Relaxed point defects in InSb (F-43m)

Each is one defect in a periodic cell, named by the atoms that it adds and removes. Nearby atoms may have rearranged, and its site needn't be the most stable one. Unless it was free, the lattice is the bulk crystal's, which may come from another functional.

One interstitial Se atom (In27Sb27Se, charge -2), relaxed in r2SCAN:
55
Lattice="9.8343 0 -9.8343 0 9.8343 -9.8343 9.8343 9.8343 0" pbc="T T T"
Sb 14.762 14.752 -18.179
Sb 11.473 11.472 -18.029
Sb 18.023 18.02 -18.023
In 16.334 13.175 -16.332
In 13.207 16.32 -16.302
Sb 18.176 14.755 -14.76
Sb 14.749 18.204 -14.757
Sb 11.462 8.206 -14.748
Sb 14.749 11.339 -14.747
Sb 8.206 11.47 -14.743
Se 14.749 14.734 -14.75
Sb 11.327 14.756 -14.742
In 13.168 13.179 -13.159
In 16.29 16.318 -13.207
In 13.107 6.57 -13.103
In 9.818 9.818 -13.069
In 6.564 13.116 -13.105
Sb 11.465 4.925 -11.463
Sb 8.14 8.135 -11.53
Sb 14.748 8.208 -11.46
Sb 4.928 11.469 -11.462
Sb 11.49 11.472 -11.497
Sb 18.029 11.474 -11.477
Sb 8.216 14.733 -11.453
Sb 11.48 18.019 -11.483
Sb 14.743 14.755 -11.32
In 6.562 3.274 -9.798
In 3.269 6.556 -9.782
In 9.833 6.61 -9.837
In 6.606 9.822 -9.847
In 13.068 9.823 -9.822
In 9.836 13.045 -9.834
In 9.835 19.655 -9.836
Sb 8.206 4.926 -8.205
Sb 4.923 8.21 -8.208
Sb 8.176 11.476 -8.172
Sb 14.74 11.473 -8.209
Sb 11.455 14.734 -8.215
Sb 11.521 8.143 -8.148
In 6.565 0.061 -6.568
In 3.278 3.288 -6.56
In 9.801 3.276 -6.557
In 0.052 6.551 -6.564
In 6.567 6.57 -6.564
In 3.277 9.801 -6.557
In 9.851 9.823 -6.6
Sb 4.922 4.93 -4.915
Sb 8.207 8.21 -4.923
Sb 11.464 11.474 -4.93
In 3.269 0.059 -3.272
In 0.038 3.276 -3.277
In 9.781 6.553 -3.273
In 6.558 9.8 -3.276
In 6.567 6.552 -0.05
In 3.276 3.272 -0.035

One interstitial Se atom (In27Sb27Se), loosely relaxed in r2SCAN:
55
Lattice="9.8343 0 -9.8343 0 9.8343 -9.8343 9.8343 9.8343 0" pbc="T T T"
Sb 18.283 17.942 -18.277
Sb 11.562 11.556 -17.964
Sb 14.79 14.78 -17.984
In 16.654 19.557 -16.663
In 9.863 13.146 -16.342
In 13.131 16.423 -16.339
Sb 14.973 18.096 -14.979
Sb 11.48 8.158 -14.77
Sb 8.207 11.412 -14.832
Sb 17.996 14.783 -14.774
Sb 14.737 11.488 -14.733
Sb 11.453 14.795 -14.705
In 6.522 12.975 -13.169
In 9.836 3.366 -13.145
In 9.843 9.823 -13.146
In 13.093 13.128 -13.088
In 16.349 16.442 -13.132
Se 12.765 17.6 -12.799
Sb 17.968 11.573 -11.562
Sb 11.492 4.932 -11.47
Sb 8.213 8.177 -11.493
Sb 14.779 8.164 -11.475
Sb 11.484 11.431 -11.483
Sb 8.081 14.538 -11.472
Sb 14.69 14.826 -11.467
Sb 4.935 11.467 -11.404
Sb 10.911 17.629 -10.932
In 9.894 0.34 -9.898
In 16.329 13.168 -9.882
In 6.584 16.328 -9.864
In 13.16 3.352 -9.812
In 9.832 6.55 -9.822
In 6.561 9.758 -9.832
In 13.148 9.821 -9.84
In 9.823 13.023 -9.826
In 3.216 6.43 -9.637
Sb 8.205 4.878 -8.211
Sb 4.908 8.151 -8.173
Sb 11.502 8.174 -8.204
Sb 8.183 11.395 -8.175
Sb 14.836 11.422 -8.222
Sb 11.473 14.541 -8.091
In 6.561 6.488 -6.562
In 9.841 9.754 -6.552
In 6.574 13.077 -6.557
In 9.873 16.323 -6.578
In 3.302 9.806 -6.533
In 13.172 12.974 -6.528
Sb 4.917 4.853 -4.92
Sb 8.17 8.151 -4.911
Sb 11.407 11.474 -4.934
In 3.583 0.291 -3.582
In 3.305 6.543 -3.292
In 6.546 9.814 -3.293
In 9.633 6.408 -3.236
